Relaxed structures: Fd-3m Ge(111) on C2/c PrNbO4(22-1)

4 cells of Ge(111) on 1 of PrNbO4(22-1), with [1-21] along [1-10]; the film is strained by −1.0% and −4.0% in the plane and +1.4% along its normal. The learned potential PET-MAD placed the film on the substrate, for up to three pairs of terminations. DFT then relaxed up to 6 Å on each side of the interface, with the rest of the substrate held and the rest of the film rigid, and the same atoms of each slab alone.

The interface (Ge56H4Nb12O48Pr12), relaxed in r2SCAN+rVV10:
132
Lattice="6.7587 0 0 -0.2371 7.7992 0 0 0 56" pbc="T T F"
O 1.024 5.948 6.619
O 6.236 0.708 7.534
O 3.725 6.45 7.689
O 3.684 1.978 7.837
Nb 4.603 0.342 8.237
Pr 1.321 2.09 8.309
Nb 1.404 6.051 8.31
Pr 4.596 4.276 8.355
O 2.259 4.345 8.709
O 2.063 0.057 9.008
O 6.432 5.659 9.031
O 6.093 2.661 9.614
O 4.817 0.06 10.068
O 4.188 4.614 10.628
O 1.886 2.532 10.656
O 1.674 5.933 11.016
Nb 2.47 4.254 11.286
Pr 5.967 6.246 11.341
Pr 2.824 0.371 11.429
Nb 6.274 2.349 11.448
O 0.345 0.68 11.854
O 4.556 2.078 12.069
O 0.118 4.041 12.062
O 3.992 6.656 12.771
O 2.687 4.024 13.114
O 2.359 0.855 13.776
O -0.17 6.603 13.778
O 6.551 2.219 14.044
Nb 0.633 0.533 14.361
Pr 4.095 2.487 14.452
Pr 0.732 4.439 14.501
Nb 4.194 6.393 14.592
O 5.034 4.707 14.91
O 4.997 0.323 15.175
O 2.468 6.071 15.177
O 2.14 2.902 15.839
O 0.835 0.27 16.183
O 4.736 2.849 16.846
O 0.27 4.9 16.844
O 4.462 6.264 17.112
Nb 5.302 4.578 17.43
Pr 2.006 6.532 17.521
Pr 5.639 0.685 17.569
Nb 2.342 2.639 17.66
O 3.182 0.953 17.978
O 0.616 2.317 18.245
O 2.908 4.368 18.243
O 0.051 6.947 18.907
O 5.505 4.315 19.251
O 5.191 1.096 19.936
O 2.646 6.916 19.942
O 2.632 2.497 20.18
Nb 3.472 0.825 20.556
Pr 0.167 2.783 20.572
Pr 3.546 4.736 20.662
Nb 0.282 6.705 20.722
O 1.102 5.02 21.066
O 1.082 0.625 21.324
O 5.325 6.34 21.339
O 4.91 3.128 21.881
O 3.664 0.512 22.392
O 0.96 3.14 22.912
O 3.082 5.287 23.054
O 0.569 6.607 23.299
Nb 1.341 4.881 23.612
Pr 1.708 1.099 23.716
Nb 5.129 2.857 23.712
Pr 4.967 6.752 23.671
O 6.058 1.233 24.039
O 5.85 4.522 24.234
O 3.509 2.553 24.471
O 1.611 4.777 25.426
Ge 1.562 0.704 26.828
Ge 4.657 6.693 26.816
Ge 1.498 4.723 27.256
Ge 4.894 2.716 27.547
Ge 5.897 4.857 27.831
Ge 6.133 0.686 27.864
Ge 2.538 2.629 27.924
Ge 2.552 6.758 27.98
Ge 6.038 0.848 30.348
Ge 5.923 4.737 30.334
Ge 2.603 2.767 30.388
Ge 2.494 6.68 30.394
Ge 3.799 0.85 31.236
Ge 0.344 2.814 31.219
Ge 3.679 4.747 31.219
Ge 0.236 6.713 31.217
Ge 3.795 0.863 33.667
Ge 0.357 2.812 33.667
Ge 3.677 4.762 33.667
Ge 0.238 6.712 33.667
Ge 1.543 0.883 34.531
Ge 4.863 2.833 34.531
Ge 1.424 4.782 34.531
Ge 4.744 6.732 34.531
Ge 1.542 0.863 36.981
Ge 4.862 2.812 36.981
Ge 1.424 4.762 36.981
Ge 4.744 6.712 36.981
Ge 6.049 0.883 37.845
Ge 2.61 2.833 37.845
Ge 5.93 4.782 37.845
Ge 2.491 6.732 37.845
Ge 6.048 0.863 40.294
Ge 2.61 2.812 40.294
Ge 5.93 4.762 40.294
Ge 2.491 6.712 40.294
Ge 3.796 0.883 41.159
Ge 0.357 2.833 41.159
Ge 3.677 4.782 41.159
Ge 0.239 6.732 41.159
Ge 3.79 0.888 43.606
Ge 0.351 2.838 43.606
Ge 3.671 4.787 43.606
Ge 0.233 6.737 43.606
Ge 1.538 0.909 44.47
Ge 4.858 2.859 44.47
Ge 1.419 4.809 44.47
Ge 4.739 6.758 44.47
Ge 1.532 0.9 46.912
Ge 4.852 2.85 46.912
Ge 1.414 4.799 46.912
Ge 4.734 6.749 46.912
Ge 6.038 0.923 47.737
Ge 2.599 2.873 47.737
Ge 5.919 4.823 47.737
Ge 2.481 6.772 47.737
H 6.033 0.926 49.277
H 2.595 2.876 49.277
H 5.915 4.826 49.277
H 2.476 6.775 49.277

The strained slab of Fd-3m Ge(111) alone (Ge56H4), relaxed in r2SCAN+rVV10:
60
Lattice="6.7587 0 0 -0.2371 7.7992 0 0 0 35.84" pbc="T T F"
Ge 5.104 2.822 6.579
Ge 4.986 6.722 6.579
Ge 1.663 0.868 7.626
Ge 1.545 4.768 7.626
Ge 6.038 0.894 7.816
Ge 5.92 4.794 7.816
Ge 2.986 2.855 7.867
Ge 2.867 6.755 7.867
Ge 6.354 0.898 10.294
Ge 6.235 4.797 10.294
Ge 2.903 2.858 10.365
Ge 2.785 6.757 10.365
Ge 4.106 0.936 11.211
Ge 0.638 2.874 11.196
Ge 3.988 4.836 11.211
Ge 0.519 6.774 11.196
Ge 4.085 0.932 13.648
Ge 0.646 2.882 13.648
Ge 3.966 4.832 13.648
Ge 0.528 6.782 13.648
Ge 1.832 0.952 14.512
Ge 5.153 2.902 14.512
Ge 1.714 4.852 14.512
Ge 5.034 6.802 14.512
Ge 1.832 0.932 16.962
Ge 5.152 2.882 16.962
Ge 1.714 4.832 16.962
Ge 5.034 6.782 16.962
Ge 6.338 0.952 17.826
Ge 2.9 2.902 17.826
Ge 6.22 4.852 17.826
Ge 2.781 6.802 17.826
Ge 6.338 0.932 20.275
Ge 2.899 2.882 20.275
Ge 6.219 4.832 20.275
Ge 2.781 6.782 20.275
Ge 4.085 0.952 21.14
Ge 0.647 2.902 21.14
Ge 3.967 4.852 21.14
Ge 0.528 6.802 21.14
Ge 4.08 0.957 23.587
Ge 0.641 2.907 23.587
Ge 3.961 4.857 23.587
Ge 0.522 6.807 23.587
Ge 1.827 0.979 24.451
Ge 5.147 2.928 24.451
Ge 1.709 4.878 24.451
Ge 5.029 6.828 24.451
Ge 1.822 0.97 26.893
Ge 5.142 2.919 26.893
Ge 1.703 4.869 26.893
Ge 5.023 6.819 26.893
Ge 6.328 0.993 27.718
Ge 2.889 2.942 27.718
Ge 6.209 4.892 27.718
Ge 2.77 6.842 27.718
H 6.323 0.996 29.258
H 2.884 2.945 29.258
H 6.204 4.895 29.258
H 2.766 6.845 29.258
